Relaxed structures: R-3m LiPb(01-12) on Fm-3m Pb(110)

2 cells of LiPb(01-12) on 2 of Pb(110), with [20-2-1] along [1-1-2]; the film is strained by −0.2% and −0.3% in the plane and +0.4% along its normal. The learned potential PET-MAD placed the film on the substrate, for up to three pairs of terminations. DFT then relaxed up to 6 Å on each side of the interface, with the rest of the substrate held and the rest of the film rigid, and the same atoms of each slab alone.

The interface (10 Li and 24 Pb atoms), relaxed in r2SCAN+rVV10:
34
Lattice="3.5091 4.9626 0 -3.5091 4.9626 0 0 0 35.84" pbc="T T F"
Pb -0.004 4.96 6.617
Pb 3.505 4.96 6.617
Pb 1.746 2.477 8.099
Pb 1.746 7.439 8.099
Pb -3.505 4.963 9.93
Pb 0.004 4.963 9.93
Pb -1.755 2.481 11.664
Pb 1.754 2.481 11.664
Pb -0.004 0.006 13.457
Pb -0.004 4.968 13.458
Pb -1.757 2.492 15.213
Pb 1.748 2.49 15.207
Pb -0.005 4.975 16.864
Pb 3.502 4.971 16.861
Pb -0.057 2.501 19.126
Pb 0.032 7.457 19.136
Li 1.751 4.939 19.408
Li -1.771 5.023 19.404
Li -1.758 2.489 21.704
Li 1.737 2.491 21.671
Pb -0.012 4.977 21.772
Pb 3.499 4.968 21.778
Pb -0.011 2.497 24.206
Li -1.766 4.978 24.206
Li 1.743 4.978 24.206
Pb -0.011 7.46 24.206
Pb -0.02 0.03 26.74
Li -1.771 2.512 26.655
Li 1.738 2.512 26.655
Pb -0.02 4.992 26.74
Pb -0.023 2.51 29.187
Li -1.776 4.99 29.192
Li 1.733 4.99 29.192
Pb -0.023 7.473 29.187

The strained slab of R-3m LiPb(01-12) alone (10 Li and 10 Pb atoms), relaxed in r2SCAN+rVV10:
20
Lattice="3.5091 4.9626 0 -3.5091 4.9626 0 0 0 23.04" pbc="T T F"
Li -1.769 4.795 6.48
Li 1.74 5.097 6.503
Pb 0.164 2.47 6.56
Pb -0.195 7.433 6.555
Pb -0.016 0.095 8.957
Li -1.767 2.581 9.006
Pb -0.013 5.058 8.957
Li 1.742 2.597 9.137
Pb -0.012 2.497 11.533
Li -1.766 4.979 11.533
Li 1.743 4.979 11.533
Pb -0.012 7.46 11.533
Li -1.772 2.512 13.982
Li 1.737 2.512 13.982
Pb -0.021 0.03 14.067
Pb -0.021 4.993 14.067
Pb -0.024 2.51 16.514
Li -1.776 4.99 16.52
Li 1.733 4.99 16.52
Pb -0.024 7.473 16.514
